Relaxed structures from a DFT study of interstitial H in a stack of amorphous HfO2 between W(110) electrodes

They can include metastable forms and reference structures, such as a clean host or a free molecule. Learned potentials proposed many of the starting structures, and made any amorphous part.

A periodic cell (HHf52O104W80), relaxed in r2SCAN:
237
Lattice="10.3903 0 0 -0.9665 10.9352 0 0.1414 0.2053 28.308" pbc="T T T"
W 7.889 0.456 0.077
W 5.163 1.187 0.143
W 2.555 1.852 0.113
W -0.118 2.635 0.106
W 4.915 3.904 0.066
W 7.378 5.881 0.079
W 4.435 9.414 0.125
W 1.791 10.095 0.068
W 0.797 6.32 2.139
W 1.038 3.582 2.244
W 6.113 4.926 2.213
W 3.456 5.643 2.2
W 8.553 6.995 2.2
W 5.871 7.664 2.189
W 3.189 8.342 2.225
W 0.529 9.052 2.156
W 8.288 9.703 2.205
W 3.943 0.165 2.303
W 1.276 0.842 2.26
W 9.007 1.513 2.254
W 6.386 2.213 2.259
W 3.717 2.909 2.274
W 8.78 4.251 2.256
W 5.637 10.394 2.267
W 7.317 5.958 4.438
W 4.664 6.634 4.443
W 1.984 7.337 4.448
W -0.661 8.009 4.431
W 7.072 8.694 4.444
W 7.81 0.496 4.49
W 5.148 1.178 4.504
W 2.478 1.872 4.502
W -0.162 2.532 4.502
W 7.564 3.226 4.505
W 4.915 3.908 4.482
W 2.241 4.604 4.454
W -0.408 5.268 4.463
W 4.414 9.373 4.466
W 1.74 10.068 4.482
W -0.897 10.74 4.487
W 8.499 6.964 6.636
W 3.898 0.165 6.729
W 3.695 2.869 6.734
W 1.061 3.542 6.742
W 8.785 4.235 6.7
W 6.128 4.895 6.746
W 3.44 5.618 6.704
W 0.793 6.312 6.686
W 5.851 7.638 6.657
W 3.17 8.343 6.684
W 0.549 9.028 6.725
W 8.27 9.73 6.707
W 5.616 10.411 6.684
W 1.27 0.837 6.777
W 8.996 1.52 6.781
W 6.38 2.175 6.784
W 9.569 7.873 8.796
W 7.027 8.697 8.832
W 4.469 9.385 8.8
W 4.887 3.889 8.895
W 2.284 4.649 8.851
W 9.96 5.248 8.893
W 7.328 5.854 8.858
W 4.59 6.736 8.866
W 1.74 10.002 8.941
W -0.832 10.733 8.928
W 5.071 1.137 8.957
W -0.1 2.626 8.998
W 2.013 7.308 8.994
W 7.805 0.407 9.076
W 2.525 1.86 9.181
W 7.65 3.149 9.169
O 5.659 5.486 10.161
O 8.138 8.344 10.586
O 1.752 8.628 10.663
O 3.76 1.508 10.879
O 1.017 2.262 10.883
O 8.094 0.274 11.117
O 7.521 2.961 11.148
Hf -0.25 8.581 11.316
O -0.537 10.646 11.35
Hf 3.732 8.968 11.516
Hf 9.336 1.824 11.594
Hf 0.57 5.017 11.645
Hf 5.838 1.752 11.673
Hf 6.838 9.297 11.963
O 5.462 7.793 12.128
Hf 2.031 0.838 12.189
Hf 5.267 5.701 12.167
O 5.022 3.624 12.336
O 5.016 10.428 12.252
O 2.422 5.147 12.392
O 0.008 6.796 12.401
O 2.457 10.29 12.465
O 7.083 5.456 12.649
O 9.706 3.7 12.664
O 8.803 8.651 13.045
O 2.976 7.815 13.13
O 7.465 1.856 13.269
O -0.033 1.332 13.398
O 2.325 2.4 13.5
O 4.919 1.433 13.581
Hf 7.797 3.872 13.632
O 6.987 10.187 13.814
O 0.624 10.404 13.995
Hf 4.095 3.225 14.196
O 4.443 5.539 14.17
Hf 2.369 6.093 14.16
O 0.479 5.21 14.305
Hf 2.304 9.355 14.285
Hf 9.015 10.379 14.263
Hf 9.564 7.02 14.375
Hf 6.432 0.447 14.455
Hf 0.698 3.141 14.639
O 1.091 7.707 14.847
O 6.152 3.635 14.891
O 8.273 5.555 14.916
O 4.135 9.943 15.122
O 9.101 3.082 15.336
O 2.432 4.176 15.361
O 8.989 8.661 15.567
O 6.057 8.072 15.93
O 8.117 11.048 15.943
O 4.115 2.036 15.99
O 3.334 7.229 15.963
Hf 5.247 6.183 16.053
O 1.077 1.422 16.152
O 6.631 1.184 16.41
O 1.939 9.646 16.394
O -0.308 6.486 16.563
Hf 9.005 4.823 16.738
Hf 5.94 3.159 16.843
O 4.358 4.492 16.844
Hf 7.533 9.146 16.914
Hf 2.917 0.802 16.977
O 0.384 3.739 17.035
Hf 1.252 7.699 17.027
Hf 4.166 8.943 16.951
Hf 9.645 1.665 17.118
O 6.804 5.157 17.112
O 8.111 2.97 17.725
Hf 2.399 4.238 17.655
O 5.759 9.592 17.938
O 3.61 10.854 17.95
O 4.978 6.92 17.996
O 1.976 6.149 18.159
O 2.627 2.324 18.312
O 7.796 7.709 18.259
O 7.851 10.846 18.335
O 0.141 8.548 18.385
Hf 6.565 0.605 18.471
O 5.447 2.356 18.625
O 2.911 8.478 18.646
O 8.828 5.331 18.826
H 0.6 10.086 18.842
Hf 6.652 6.144 19.042
O 1.137 10.924 18.956
O 10.084 1.891 19.254
O 3.825 4.676 19.346
Hf 9.404 7.388 19.562
Hf 3.441 6.698 19.707
Hf 8.523 3.436 19.801
O 1.338 3.986 19.815
Hf 2.966 10.088 19.919
O 7.645 1.461 20.034
O 6.688 4.295 19.972
Hf 1.634 2.024 20.118
O 4.65 11.076 20.266
Hf 4.854 3.301 20.353
Hf 8.269 11.017 20.37
O 5.296 6.565 20.502
O 9.208 9.176 20.562
O 7.717 6.962 20.785
O 3.516 1.788 20.935
O -0.078 6.533 21.081
O 4.032 8.633 21.097
O 0.663 0.497 21.305
O 2.49 6.251 21.349
O 9.37 4.222 21.373
O 6.743 9.831 21.357
O 1.711 9.646 21.47
Hf 1.08 4.918 21.633
Hf 5.97 7.938 21.808
O 6.172 2.579 21.867
Hf 6.652 0.668 21.975
O 8.706 1.229 22.199
O 1.455 2.847 22.17
O 4.214 4.008 22.289
Hf -0.162 9.369 22.322
Hf 8.658 5.918 22.547
O 4.741 0.22 22.785
O 6.586 6.228 22.941
Hf 3.132 9.246 23.008
Hf 0.086 1.524 23.058
Hf 3.583 2.162 23.147
O 9.309 7.779 23.139
Hf 6.01 4.195 23.347
O 0.112 5.359 23.531
O 5.008 8.533 23.516
O 7.994 4.125 23.584
O 9.255 10.514 23.693
O 1.187 8.8 23.815
O 2.098 1.011 24.072
O 5.332 2.37 24.308
O 10.227 2.621 24.676
O 2.886 3.518 24.709
O 6.357 10.944 24.719
Hf 0.27 7.113 24.772
O 2.171 6.517 24.862
O 8.677 6.181 25.027
O 3.141 9.7 24.985
O 5.506 4.934 25.118
Hf 9.156 4.206 25.364
Hf 5.014 9.238 25.644
Hf 1.142 10.189 25.601
Hf 8.226 10.212 25.608
Hf 3.523 5.362 25.657
O 7.045 8.545 25.732
Hf 6.487 1.558 25.787
Hf 1.592 2.405 25.845
Hf 6.757 6.503 25.823
O -0.494 8.851 25.815
O 4.752 7.169 25.986
O 0.45 0.447 26.131
O 7.66 3.153 26.073
O 2.888 0.897 26.661
O 0.474 4.171 26.655
O 4.514 11.007 26.745
O 0.465 6.915 26.959
W -0.54 8.333 28.127
W 7.729 3.379 28.198
W 4.757 6.933 28.2
W 2.148 7.516 28.238
W 7.211 8.86 28.241
W -0.776 11.079 28.239
W 2.489 4.7 28.258
W -0.27 5.472 28.253

A periodic cell (Hf52O104W80), relaxed in r2SCAN:
236
Lattice="10.3903 0 0 -0.9665 10.9352 0 0.1414 0.2053 28.308" pbc="T T T"
W 7.885 0.446 0.096
W 5.163 1.182 0.138
W 2.555 1.843 0.11
W -0.116 2.627 0.105
W 4.914 3.896 0.059
W 7.372 5.867 0.082
W 4.43 9.407 0.124
W 1.79 10.087 0.065
W 0.793 6.31 2.135
W 1.034 3.573 2.24
W 6.109 4.917 2.209
W 3.451 5.633 2.196
W 8.549 6.989 2.196
W 5.866 7.655 2.185
W 3.185 8.333 2.223
W 0.525 9.044 2.15
W 8.285 9.692 2.205
W 3.939 0.157 2.299
W 1.273 0.833 2.256
W 9.003 1.504 2.251
W 6.38 2.207 2.257
W 3.714 2.901 2.27
W 8.776 4.242 2.253
W 5.635 10.383 2.262
W 2.236 4.596 4.45
W 7.312 5.949 4.433
W 4.659 6.624 4.439
W 1.978 7.328 4.443
W -0.666 7.999 4.427
W 7.068 8.684 4.439
W 7.805 0.487 4.486
W 5.143 1.17 4.499
W 2.473 1.864 4.497
W -0.166 2.523 4.499
W 7.56 3.217 4.5
W 4.909 3.9 4.479
W -0.413 5.259 4.458
W 4.41 9.363 4.461
W 1.736 10.06 4.477
W -0.901 10.732 4.481
W 8.494 6.953 6.631
W 3.892 0.157 6.722
W 3.69 2.862 6.727
W 1.057 3.533 6.739
W 8.782 4.226 6.696
W 6.124 4.884 6.741
W 3.434 5.61 6.7
W 0.787 6.302 6.682
W 5.845 7.626 6.651
W 3.164 8.334 6.676
W 0.543 9.019 6.719
W 8.264 9.721 6.7
W 5.611 10.401 6.676
W 1.265 0.828 6.772
W 8.992 1.511 6.778
W 6.376 2.164 6.779
W 2.273 4.639 8.848
W 9.563 7.864 8.786
W 7.02 8.686 8.819
W 4.46 9.375 8.787
W 5.066 1.126 8.947
W 4.877 3.877 8.886
W 9.955 5.237 8.894
W 7.323 5.84 8.854
W 4.585 6.73 8.857
W 1.738 9.992 8.932
W -0.831 10.724 8.927
W -0.105 2.616 8.994
W 2.004 7.3 8.987
W 7.796 0.389 9.072
W 2.518 1.855 9.18
W 7.646 3.136 9.166
O 5.641 5.47 10.148
O 8.132 8.329 10.568
O 1.74 8.624 10.652
O 3.753 1.489 10.861
O 1.02 2.242 10.872
O 8.105 0.244 11.096
O 7.501 2.927 11.123
Hf -0.266 8.581 11.309
O -0.54 10.646 11.302
Hf 3.72 8.957 11.517
Hf 9.33 1.806 11.592
Hf 5.818 1.73 11.687
Hf 0.573 5.01 11.692
Hf 6.826 9.274 11.958
O 5.45 7.767 12.1
Hf 2.013 0.823 12.209
Hf 5.247 5.666 12.165
O 5.012 10.41 12.212
O 5.013 3.588 12.342
O 2.453 5.182 12.355
O -0.016 6.8 12.378
O 2.461 10.294 12.459
O 9.673 3.674 12.633
O 7.065 5.424 12.636
O 8.784 8.649 13.027
O 2.985 7.819 13.126
O 7.458 1.832 13.249
O -0.032 1.31 13.385
O 2.32 2.391 13.508
O 4.919 1.402 13.595
Hf 7.787 3.85 13.634
O 6.974 10.177 13.794
O 0.597 10.364 13.937
Hf 4.096 3.193 14.239
O 0.5 5.177 14.196
O 4.453 5.517 14.162
Hf 2.389 6.091 14.156
Hf 2.297 9.352 14.287
Hf 8.994 10.36 14.268
Hf 9.569 7.002 14.368
Hf 6.437 0.437 14.484
Hf 0.695 3.118 14.668
O 1.099 7.689 14.819
O 6.151 3.6 14.896
O 8.268 5.54 14.896
O 4.157 9.908 15.098
O 9.085 3.074 15.308
O 2.423 4.185 15.353
O 9.003 8.65 15.556
O 3.35 7.202 15.938
O 6.087 8.053 15.918
O 8.068 11.031 15.928
O 4.106 2.025 16.013
Hf 5.264 6.174 16.042
O 1.054 1.374 16.156
O 6.627 1.178 16.419
O 1.924 9.636 16.37
O -0.286 6.431 16.477
Hf 8.99 4.801 16.724
O 4.357 4.492 16.82
Hf 5.918 3.141 16.86
Hf 4.179 8.915 16.935
Hf 7.554 9.116 16.929
O 0.382 3.721 16.974
Hf 1.228 7.705 17.027
Hf 2.886 0.784 17.073
Hf 9.634 1.623 17.127
O 6.802 5.137 17.109
Hf 2.392 4.285 17.614
O 8.12 2.952 17.717
O 5.778 9.565 17.925
O 3.64 10.805 17.867
O 4.98 6.915 17.984
O 1.951 6.166 18.176
O 2.619 2.428 18.274
O 7.79 7.674 18.266
O 0.076 8.463 18.346
O 7.868 10.824 18.323
Hf 6.539 0.57 18.463
O 5.425 2.339 18.637
O 2.897 8.462 18.617
O 8.849 5.308 18.815
O 2.253 0.169 19.017
Hf 6.642 6.126 19.039
O 10.078 1.872 19.259
O 3.82 4.696 19.327
Hf 9.4 7.365 19.578
Hf 3.431 6.706 19.721
Hf 8.543 3.42 19.79
O 1.309 3.976 19.816
Hf 2.845 10.092 19.831
O 6.703 4.272 19.945
O 7.623 1.426 20.015
Hf 1.674 1.986 20.077
O 4.569 11.053 20.226
Hf 4.851 3.345 20.351
Hf 8.284 10.992 20.351
O 5.292 6.525 20.505
O 9.189 9.148 20.583
O 7.701 6.934 20.791
O 3.527 1.873 20.981
O -0.093 6.518 21.113
O 4.026 8.579 21.118
O 0.671 0.474 21.31
O 2.472 6.223 21.343
O 6.721 9.818 21.319
O 9.349 4.208 21.384
O 1.709 9.613 21.465
Hf 1.068 4.883 21.613
Hf 5.953 7.931 21.796
Hf 6.619 0.667 21.881
O 6.176 2.593 21.87
O 8.696 1.202 22.173
O 1.45 2.834 22.188
O 4.227 4.047 22.309
Hf -0.156 9.363 22.312
Hf 8.655 5.918 22.548
O 4.746 0.231 22.776
Hf 0.067 1.518 23.033
O 6.584 6.228 22.964
Hf 3.148 9.256 22.977
Hf 3.57 2.181 23.131
O 9.314 7.774 23.156
Hf 6.008 4.194 23.352
O 5.034 8.559 23.526
O 7.996 4.121 23.593
O 0.093 5.335 23.561
O 9.269 10.512 23.705
O 1.198 8.803 23.814
O 2.111 1.007 24.088
O 5.319 2.377 24.319
O 10.232 2.595 24.678
O 2.875 3.528 24.712
Hf 0.274 7.107 24.761
O 6.379 10.933 24.787
O 2.176 6.517 24.862
O 3.148 9.701 24.981
O 5.51 4.922 25.139
O 8.679 6.184 25.053
Hf 9.173 4.202 25.333
Hf 3.524 5.359 25.649
Hf 5.019 9.244 25.627
Hf 1.152 10.193 25.566
Hf 8.246 10.196 25.6
Hf 6.473 1.572 25.776
Hf 1.595 2.396 25.836
Hf 6.759 6.494 25.823
O 7.056 8.541 25.783
O -0.48 8.842 25.82
O 4.757 7.17 25.986
O 0.454 0.434 26.143
O 7.694 3.124 26.074
O 2.89 0.883 26.666
O 0.478 4.165 26.66
O 4.526 11.005 26.752
O 0.471 6.905 26.965
W -0.536 8.325 28.124
W 7.73 3.371 28.192
W 4.753 6.927 28.198
W 2.147 7.511 28.236
W 7.211 8.845 28.226
W -0.781 11.073 28.236
W 2.485 4.689 28.253
W -0.277 5.465 28.251

A periodic cell (HHf52O104W80), relaxed in HSE06:
237
Lattice="10.3903 0 0 -0.9665 10.9352 0 0.1414 0.2053 28.308" pbc="T T T"
W 7.887 0.455 0.15
W 2.563 1.851 0.131
W -0.113 2.652 0.129
W 4.908 3.907 0.089
W 7.38 5.868 0.125
W 1.795 10.109 0.105
W 5.169 1.185 0.177
W 4.432 9.429 0.156
W 6.108 4.932 2.232
W 3.455 5.646 2.22
W 0.795 6.324 2.154
W 8.549 7.001 2.225
W 5.868 7.666 2.207
W 3.188 8.343 2.249
W 0.527 9.057 2.17
W 8.29 9.701 2.232
W 3.941 0.169 2.319
W 1.279 0.846 2.275
W 9.005 1.517 2.27
W 6.382 2.224 2.277
W 3.717 2.921 2.287
W 1.034 3.586 2.255
W 8.777 4.255 2.28
W 5.642 10.393 2.282
W 7.315 5.968 4.447
W -0.658 8.013 4.447
W 7.079 8.694 4.447
W 7.814 0.501 4.491
W 5.148 1.182 4.507
W 2.476 1.878 4.503
W -0.157 2.538 4.505
W 7.565 3.237 4.498
W 4.911 3.912 4.495
W 2.238 4.615 4.462
W -0.404 5.274 4.472
W 4.667 6.635 4.462
W 1.984 7.345 4.465
W 4.414 9.373 4.471
W 1.739 10.073 4.493
W -0.893 10.747 4.487
W 8.504 6.979 6.644
W 3.894 0.169 6.716
W 3.692 2.886 6.731
W 1.063 3.552 6.733
W 8.787 4.249 6.679
W 3.439 5.626 6.715
W 0.793 6.326 6.69
W 5.847 7.637 6.661
W 3.164 8.352 6.696
W 0.547 9.043 6.731
W 8.27 9.729 6.697
W 5.624 10.394 6.657
W 1.269 0.84 6.78
W 9.002 1.524 6.756
W 6.378 2.191 6.771
W 6.133 4.904 6.762
W 5.136 1.12 8.848
W 2.239 4.695 8.84
W 9.949 5.267 8.842
W 9.565 7.888 8.812
W 7.028 8.706 8.814
W 4.471 9.394 8.778
W 4.78 3.863 8.946
W 7.303 5.859 8.857
W 4.604 6.712 8.856
W -0.869 10.742 8.923
W 7.792 0.416 9.036
W -0.092 2.647 8.97
W 2.001 7.352 9.004
W 1.754 10.068 8.997
W 2.522 1.787 9.133
W 7.698 3.175 9.119
O 5.644 5.468 10.165
O 4.289 2.179 10.42
O 8.151 8.35 10.545
O 1.724 8.713 10.677
O 1.06 2.27 10.791
O 7.954 0.368 11.066
O 7.528 2.98 11.053
O -0.784 10.769 11.17
Hf -0.315 8.72 11.351
Hf 9.333 1.813 11.533
Hf 3.711 9.057 11.515
Hf 5.99 1.692 11.665
Hf 0.493 5.139 11.712
Hf 6.825 9.317 11.934
O 5.456 7.83 12.089
Hf 1.868 0.834 12.171
O 2.398 5.303 12.237
Hf 5.414 5.704 12.193
O 5.028 10.444 12.216
O -0.076 6.933 12.363
O 5.335 3.653 12.498
O 2.503 10.506 12.45
O 9.683 3.664 12.56
O 7.245 5.57 12.594
O 8.657 8.702 13.002
O 2.985 7.936 13.111
O 7.539 1.832 13.207
O 0.019 1.289 13.293
O 2.385 2.417 13.357
O 0.433 10.071 13.54
O 4.995 1.437 13.565
Hf 7.743 3.867 13.591
O 6.966 10.238 13.796
O 0.501 5.236 14.05
O 4.508 5.569 14.123
Hf 2.417 6.123 14.068
Hf 2.234 9.413 14.226
Hf 4.154 3.153 14.323
Hf 8.931 10.373 14.301
Hf 9.547 7.032 14.352
Hf 6.441 0.493 14.517
Hf 0.674 3.091 14.529
O 1.124 7.675 14.781
O 8.235 5.594 14.884
O 6.222 3.478 14.969
O 4.127 9.955 15.048
O 9.072 3.2 15.132
O 2.439 4.234 15.19
O 8.976 8.684 15.551
O 1.033 1.385 15.765
O 3.384 7.175 15.914
O 6.059 8.06 15.923
O 8.992 0.12 15.978
O 3.802 1.941 15.983
Hf 5.33 6.157 16.021
O 1.861 9.587 16.302
O -0.266 6.419 16.398
O 6.564 1.165 16.468
Hf 9.045 4.763 16.636
O 4.476 4.364 16.652
O 0.432 3.657 16.796
Hf 4.155 8.924 16.834
Hf 6.15 3.15 16.971
Hf 1.292 7.583 16.976
Hf 7.522 9.119 16.981
Hf 2.713 0.657 17.148
O 6.907 5.138 17.083
Hf 9.895 1.49 17.152
Hf 2.519 4.101 17.335
H 0.775 0.132 17.64
O 8.275 2.927 17.686
O 3.565 10.712 17.85
O 5.702 9.482 17.936
O 2.029 5.933 17.962
O 5.032 6.71 17.976
O 2.238 2.35 18.226
O 7.835 7.673 18.282
O 0.266 8.27 18.447
O 7.729 10.72 18.384
Hf 6.495 0.496 18.497
O 2.952 8.286 18.536
O 5.383 2.285 18.623
O 8.946 5.337 18.794
Hf 6.711 6.074 19.059
O 2.402 0.165 19.243
O 3.707 4.447 19.217
O 10.058 1.698 19.326
Hf 3.427 6.462 19.56
Hf 9.416 7.352 19.624
Hf 8.858 3.47 19.746
O 6.797 4.183 19.782
Hf 2.882 9.888 19.82
O 7.581 1.368 20.044
O 0.729 3.819 19.956
Hf 1.655 1.924 20.163
O 4.509 10.986 20.236
Hf 4.944 3.355 20.364
Hf 8.242 10.957 20.368
O 5.248 6.37 20.484
O 9.192 9.14 20.602
O 7.65 6.926 20.82
O 3.528 1.999 21.017
O 2.39 6.016 21.143
O -0.148 6.558 21.233
O 4.001 8.497 21.17
O 0.668 0.442 21.392
O 6.667 9.765 21.364
O 9.144 4.294 21.506
O 1.716 9.525 21.498
Hf 0.922 4.852 21.683
Hf 6.606 0.657 21.849
Hf 5.881 7.869 21.794
O 6.187 2.599 21.917
O 8.685 1.152 22.213
O 1.438 2.816 22.26
Hf -0.149 9.343 22.328
O 4.264 4.076 22.354
Hf 8.588 5.955 22.644
O 4.733 0.25 22.786
O 6.532 6.219 23.015
Hf 3.152 9.28 23.011
Hf 0.042 1.479 23.096
Hf 3.553 2.221 23.134
O 9.301 7.802 23.246
Hf 5.997 4.163 23.424
O 0.054 5.335 23.631
O 5.023 8.561 23.558
O 7.968 4.149 23.734
O 9.29 10.494 23.775
O 1.191 8.824 23.866
O 2.115 1.018 24.15
O 5.299 2.376 24.369
O 10.236 2.607 24.729
O 2.86 3.551 24.741
Hf 0.258 7.12 24.803
O 2.163 6.528 24.872
O 6.386 10.919 24.891
O 3.144 9.71 25.014
O 8.673 6.2 25.123
O 5.486 4.916 25.213
Hf 9.174 4.204 25.41
Hf 1.148 10.21 25.58
Hf 8.252 10.171 25.648
Hf 3.508 5.377 25.668
Hf 5.011 9.243 25.661
Hf 6.449 1.566 25.818
Hf 1.602 2.397 25.861
Hf 6.744 6.481 25.875
O 7.046 8.536 25.867
O -0.469 8.84 25.897
O 4.752 7.171 26.028
O 7.707 3.081 26.138
O 0.447 0.426 26.187
O 2.873 0.87 26.717
O 0.53 4.205 26.73
O 4.493 11.011 26.784
O 0.494 6.919 27.024
W -0.527 8.34 28.149
W 7.74 3.384 28.219
W 4.739 6.946 28.242
W 2.469 4.676 28.271
W -0.28 5.488 28.285
W 2.152 7.541 28.273
W 7.204 8.853 28.254
W -0.788 11.098 28.26

A periodic cell (HHf52O104W80), relaxed in HSE06:
237
Lattice="10.3903 0 0 -0.9665 10.9352 0 0.1414 0.2053 28.308" pbc="T T T"
W 7.9 0.446 0.107
W 2.566 1.835 0.126
W -0.117 2.634 0.114
W 4.912 3.892 0.092
W 7.392 5.862 0.107
W 4.446 9.412 0.145
W 1.8 10.092 0.095
W 5.17 1.169 0.173
W 6.116 4.913 2.228
W 3.464 5.629 2.217
W 0.802 6.306 2.151
W 8.559 6.978 2.219
W 5.88 7.65 2.202
W 3.195 8.325 2.241
W 0.537 9.036 2.167
W 8.299 9.687 2.221
W 3.951 0.151 2.316
W 1.285 0.83 2.27
W 9.014 1.497 2.265
W 6.393 2.2 2.272
W 3.723 2.9 2.287
W 1.041 3.569 2.253
W 8.786 4.235 2.273
W 5.646 10.375 2.281
W 7.324 5.947 4.446
W -0.65 7.994 4.445
W 7.085 8.674 4.446
W 7.823 0.482 4.492
W 5.154 1.162 4.508
W 2.484 1.856 4.505
W -0.15 2.517 4.506
W 7.573 3.216 4.499
W 4.92 3.892 4.495
W 2.246 4.592 4.462
W -0.397 5.252 4.473
W 4.672 6.617 4.46
W 1.995 7.321 4.465
W 4.423 9.354 4.47
W 1.745 10.052 4.492
W -0.886 10.725 4.487
W 8.51 6.954 6.638
W 3.904 0.143 6.72
W 3.698 2.863 6.74
W 1.067 3.526 6.737
W 8.792 4.224 6.688
W 3.448 5.603 6.72
W 0.801 6.303 6.692
W 5.858 7.623 6.663
W 3.171 8.329 6.704
W 0.556 9.018 6.732
W 8.279 9.71 6.702
W 5.631 10.374 6.662
W 1.275 0.816 6.788
W 9.009 1.502 6.76
W 6.385 2.171 6.775
W 6.139 4.886 6.764
W 2.248 4.671 8.847
W 9.566 7.86 8.809
W 7.032 8.692 8.824
W 4.482 9.376 8.803
W 5.14 1.099 8.852
W 9.96 5.239 8.863
W 7.309 5.845 8.858
W 4.603 6.683 8.868
W -0.868 10.714 8.921
W 7.807 0.408 9.048
W -0.094 2.613 8.99
W 4.795 3.84 8.96
W 2.012 7.324 9.01
W 1.757 10.039 9.009
W 2.521 1.757 9.147
W 7.694 3.161 9.118
O 5.685 5.476 10.188
O 4.277 2.149 10.417
O 8.137 8.282 10.561
O 1.721 8.676 10.693
O 1.046 2.246 10.859
O 7.943 0.397 11.108
O 7.549 3.006 11.103
Hf -0.306 8.612 11.331
O -0.767 10.676 11.288
Hf 3.703 9.031 11.517
Hf 6.002 1.711 11.611
Hf 9.326 1.833 11.561
Hf 0.501 5.073 11.634
Hf 6.825 9.322 11.89
O 5.452 7.846 12.133
Hf 1.834 0.772 12.205
Hf 5.39 5.743 12.191
O 5.006 10.452 12.245
O 5.166 3.7 12.398
O 2.336 5.134 12.384
O -0.016 6.843 12.424
O 2.475 10.439 12.48
O 9.725 3.681 12.663
O 7.208 5.53 12.667
O 8.691 8.631 13.021
O 2.941 7.867 13.124
O 7.514 1.878 13.267
O -0.003 1.296 13.371
O 4.975 1.48 13.503
O 2.341 2.347 13.456
Hf 7.794 3.886 13.653
O 0.477 10.163 13.748
O 6.947 10.218 13.77
Hf 4.11 3.229 14.122
O 4.438 5.59 14.148
Hf 2.349 6.098 14.136
O 0.446 5.225 14.309
Hf 2.257 9.373 14.252
Hf 8.915 10.345 14.255
Hf 6.404 0.473 14.439
Hf 9.536 7.02 14.382
Hf 0.713 3.153 14.588
O 6.154 3.657 14.906
O 1.077 7.695 14.856
O 8.266 5.548 14.954
O 4.101 9.979 15.102
O 9.128 3.079 15.327
O 2.431 4.183 15.288
O 8.941 8.665 15.554
O 6.021 8.089 15.944
O 8.082 11.049 15.948
O 4.113 2.047 15.952
O 3.319 7.249 15.968
O 1.083 1.396 16.116
Hf 5.218 6.187 16.065
O 1.89 9.679 16.344
O 6.605 1.199 16.407
O -0.321 6.495 16.574
Hf 9.009 4.817 16.747
Hf 5.895 3.164 16.839
O 4.32 4.501 16.838
Hf 4.158 8.964 16.918
Hf 7.51 9.151 16.941
Hf 2.928 0.821 16.972
O 0.392 3.731 17.034
Hf 1.244 7.705 17.02
Hf 9.66 1.67 17.104
O 6.778 5.15 17.12
O 8.129 2.966 17.721
Hf 2.381 4.242 17.677
O 5.74 9.604 17.932
O 3.599 10.852 17.93
O 4.972 6.911 18.004
O 1.969 6.156 18.154
O 2.613 2.32 18.306
O 7.785 7.712 18.27
O 7.843 10.841 18.338
O 0.136 8.549 18.388
Hf 6.558 0.616 18.46
O 5.442 2.364 18.632
O 2.908 8.482 18.62
O 8.814 5.333 18.825
H 0.605 10.087 18.84
Hf 6.647 6.139 19.042
O 1.143 10.92 18.961
O 10.084 1.878 19.255
O 3.812 4.672 19.345
Hf 9.392 7.399 19.573
Hf 3.441 6.699 19.693
Hf 8.515 3.435 19.795
O 1.331 3.977 19.803
Hf 2.961 10.07 19.91
O 7.64 1.455 20.029
O 6.686 4.294 19.963
Hf 1.631 2.021 20.128
O 5.598 0.146 20.244
Hf 4.852 3.317 20.371
Hf 8.269 11.015 20.374
O 5.29 6.559 20.504
O 9.212 9.179 20.584
O 7.71 6.967 20.787
O 3.511 1.82 20.951
O -0.093 6.529 21.079
O 4.025 8.63 21.09
O 0.66 0.499 21.319
O 2.48 6.24 21.325
O 6.729 9.831 21.347
O 9.355 4.223 21.37
O 1.718 9.653 21.482
Hf 1.066 4.92 21.623
Hf 5.969 7.927 21.808
Hf 6.644 0.673 21.935
O 6.188 2.592 21.866
O 8.705 1.209 22.195
O 1.431 2.85 22.167
O 4.232 4.006 22.314
Hf -0.155 9.37 22.346
Hf 8.668 5.914 22.562
O 4.759 0.227 22.779
O 6.598 6.214 22.937
Hf 3.144 9.257 23.014
Hf 0.08 1.522 23.071
Hf 3.59 2.174 23.172
O 9.323 7.774 23.156
Hf 6.032 4.181 23.372
O 0.128 5.373 23.517
O 5.01 8.53 23.514
O 8.013 4.125 23.617
O 9.259 10.513 23.711
O 1.198 8.797 23.831
O 2.1 1.018 24.087
O 5.346 2.364 24.318
O 10.235 2.618 24.699
O 2.893 3.508 24.727
Hf 0.275 7.101 24.786
O 6.372 10.922 24.799
O 2.172 6.503 24.896
O 8.697 6.162 25.049
O 3.155 9.701 24.983
O 5.513 4.937 25.132
Hf 9.155 4.184 25.415
Hf 1.159 10.172 25.631
Hf 8.237 10.195 25.646
Hf 3.537 5.36 25.675
Hf 5.02 9.227 25.67
Hf 6.48 1.54 25.825
O 7.05 8.531 25.768
O -0.476 8.833 25.845
Hf 1.597 2.385 25.862
Hf 6.771 6.495 25.857
O 4.768 7.157 26.008
O 0.466 0.425 26.146
O 7.644 3.144 26.098
O 2.887 0.873 26.687
O 0.502 4.176 26.693
O 4.498 10.996 26.766
O 0.483 6.907 27
W -0.526 8.324 28.142
W 7.743 3.364 28.215
W 4.757 6.927 28.23
W 2.483 4.67 28.27
W -0.268 5.467 28.272
W 2.162 7.52 28.261
W 7.217 8.851 28.264
W -0.768 11.075 28.252
